Relaxed crystal structures

HfI4 (C2/c), relaxed in r2SCAN+rVV10:
{"group": "C2/c", "cell": {"a": 11.801, "b": 11.813, "c": 12.918, "beta": 116.37}, "sites": [["Hf", "8f", 0.0772, 0.1385, 0.1248], ["I", "8f", 0.0535, 0.3658, 0.115], ["I", "8f", 0.0633, 0.1161, 0.6201], ["I", "8f", 0.1742, 0.1172, 0.37], ["I", "8f", 0.1898, 0.3759, 0.8645]]}

HfI2Cl2 (P2/c), relaxed in r2SCAN+rVV10:
{"group": "P2/c", "cell": {"a": 6.398, "b": 8.809, "c": 6.175, "beta": 98.54}, "sites": [["Hf", "2e", 0, 0.1385, 0.25], ["Cl", "4g", 0.2179, 0.0858, 0.9594], ["I", "4g", 0.7315, 0.3402, 0.0336]]}

HfI2Cl2 (Cmmm), relaxed in r2SCAN+rVV10:
{"group": "Cmmm", "cell": {"a": 8.914, "b": 9.584, "c": 3.84}, "sites": [["Hf", "2a", 0, 0, 0], ["Cl", "4h", 0.1867, 0, 0.5], ["I", "4i", 0, 0.2852, 0]]}

MgHfI3Cl3 (R3), relaxed in r2SCAN+rVV10:
{"group": "R3", "cell": {"a": 6.848, "c": 19.206}, "sites": [["Hf", "3a", "1/3", "2/3", 0], ["Mg", "3a", "2/3", "1/3", -0.0034], ["Cl", "9b", 0.3879, 0.3975, 0.9278], ["I", "9b", 0.6667, 0.6699, 0.0875]]}

Ag2HfI2Cl4 (P2/c), relaxed in r2SCAN+rVV10:
{"group": "P2/c", "cell": {"a": 6.039, "b": 14.333, "c": 6.169, "beta": 91.64}, "sites": [["Hf", "2e", 0, 0.0834, 0.25], ["Ag", "2e", 0, 0.4893, 0.25], ["Ag", "2f", 0.5, 0.4955, 0.25], ["Cl", "4g", 0.2282, 0.056, 0.9289], ["Cl", "4g", 0.7547, 0.1858, 0.0821], ["I", "4g", 0.2505, 0.3665, -0.0165]]}

Ag2HfI2Cl4 (P-1), relaxed in r2SCAN+rVV10:
{"group": "P-1", "cell": {"a": 7.184, "b": 6.576, "c": 6.632, "alpha": 104.86, "beta": 98.54, "gamma": 119.08}, "sites": [["Hf", "1a", 0, 0, 0], ["Ag", "2i", 0.4113, 0.6963, 0.2101], ["I", "2i", 0.4238, 0.1413, 0.2823], ["Cl", "2i", 0.0245, 0.3564, 0.2525], ["Cl", "2i", 0.7948, 0.7337, 0.1926]]}

Ag2HfI2Cl4 (P2/c), relaxed in r2SCAN+rVV10:
{"group": "P2/c", "cell": {"a": 6.048, "b": 28.241, "c": 6.18, "beta": 91.22}, "sites": [["Hf", "2e", 0, 0.1708, 0.25], ["Hf", "2e", 0, 0.9138, 0.25], ["Ag", "2e", 0, 0.3796, 0.25], ["Ag", "2e", 0, 0.6139, 0.25], ["Ag", "2f", 0.5, 0.3826, 0.25], ["Ag", "2f", 0.5, 0.6156, 0.25], ["Cl", "4g", 0.2283, 0.1568, 0.9278], ["Cl", "4g", 0.7741, 0.1, 0.074], ["Cl", "4g", 0.7554, 0.2227, 0.0829], ["Cl", "4g", 0.2506, 0.034, 0.9053], ["I", "4g", 0.2516, 0.3154, 0.9896], ["I", "4g", 0.751, 0.451, 0.0074]]}
